Relaxed surfaces of Sc2AsSb (R-3m)

Miller indices refer to the conventional cell with roughly a = 4.0 Å, c = 19.8 Å. A slab's termination, or an adsorbate's site, needn't be the most stable one. Unless it was free, the lattice is the bulk crystal's, which may come from another functional.

A (10-14) slab (3 As, 3 Sb and 6 Sc atoms), relaxed in RPBE:
12
Lattice="4.0314 0 0 0 8.169 0 0 0 20.8012" pbc="T T F"
Sb 2.016 2.056 7.306
As 2.016 6.166 7.533
Sc 0 4.248 7.586
Sc 0 8.071 7.714
As 0 0 10.401
Sc 2.016 1.931 10.419
Sb 0 4.084 10.401
Sc 2.016 6.238 10.382
Sc 0 0.098 13.087
Sc 0 3.921 13.215
As 2.016 2.003 13.268
Sb 2.016 6.113 13.495

A (10-14) slab with O added as an adsorbate (6 As, 1 O, 6 Sb and 12 Sc atoms), relaxed in RPBE with the first 14 atoms held:
25
Lattice="8.0627 0 0 0 8.169 0 0 0 20.8012" pbc="T T F"
Sb 2.016 2.056 6.056
Sb 6.047 2.056 6.056
Sc 0 4.248 6.336
Sc 4.031 4.248 6.336
As 2.016 6.166 6.283
As 6.047 6.166 6.283
Sc 0 8.071 6.464
Sc 4.031 8.071 6.464
Sc 2.016 6.238 9.132
Sc 6.047 6.238 9.132
As 0 0 9.151
As 4.031 0 9.151
Sb 0 4.084 9.151
Sb 4.031 4.084 9.151
Sc 6.047 1.933 9.14
Sc 2.016 1.898 9.152
Sc 4.31 0.112 11.816
Sc 7.784 0.112 11.816
As 2.016 1.625 11.914
As 6.047 2.114 12.038
Sc 0.256 3.873 12.027
Sc 3.775 3.873 12.027
Sb 6.047 5.93 12.239
Sb 2.016 6.668 12.32
O 2.016 4.49 12.804

A (10-14) slab with O added as an adsorbate (6 As, 1 O, 6 Sb and 12 Sc atoms), relaxed in RPBE with the first 14 atoms held:
25
Lattice="8.0627 0 0 0 8.169 0 0 0 20.8012" pbc="T T F"
Sb 2.016 2.056 6.056
Sb 6.047 2.056 6.056
Sc 0 4.248 6.336
Sc 4.031 4.248 6.336
As 2.016 6.166 6.283
As 6.047 6.166 6.283
Sc 0 8.071 6.464
Sc 4.031 8.071 6.464
Sc 2.016 6.238 9.132
Sc 6.047 6.238 9.132
As 0 0 9.151
As 4.031 0 9.151
Sb 0 4.084 9.151
Sb 4.031 4.084 9.151
Sc 2.007 1.928 9.182
Sc 6.047 1.93 9.177
Sc 4.03 0.34 11.807
Sc 4.022 3.649 11.948
Sc 8.027 8.001 11.9
As 1.863 1.996 12.034
As 6.16 2.002 12.04
Sc 8.032 4.232 12.019
Sb 5.587 6.103 12.163
Sb 2.529 6.111 12.334
O 0.222 6.138 12.676

A (10-14) slab (6 As, 6 Sb and 12 Sc atoms), relaxed in RPBE with the first 14 atoms held:
24
Lattice="8.0627 0 0 0 8.169 0 0 0 20.8012" pbc="T T F"
Sb 2.016 2.056 6.056
Sb 6.047 2.056 6.056
Sc 0 4.248 6.336
Sc 4.031 4.248 6.336
As 2.016 6.166 6.283
As 6.047 6.166 6.283
Sc 0 8.071 6.464
Sc 4.031 8.071 6.464
Sc 2.016 6.238 9.132
Sc 6.047 6.238 9.132
As 0 0 9.151
As 4.031 0 9.151
Sb 0 4.084 9.151
Sb 4.031 4.084 9.151
Sc 2.016 1.931 9.169
Sc 6.047 1.93 9.168
Sc 0.003 0.092 11.837
Sc 4.029 0.092 11.837
As 2.016 2.001 12.013
As 6.047 1.998 12.021
Sc 4.033 3.914 11.965
Sc 8.061 3.914 11.965
Sb 6.047 6.11 12.241
Sb 2.016 6.109 12.252
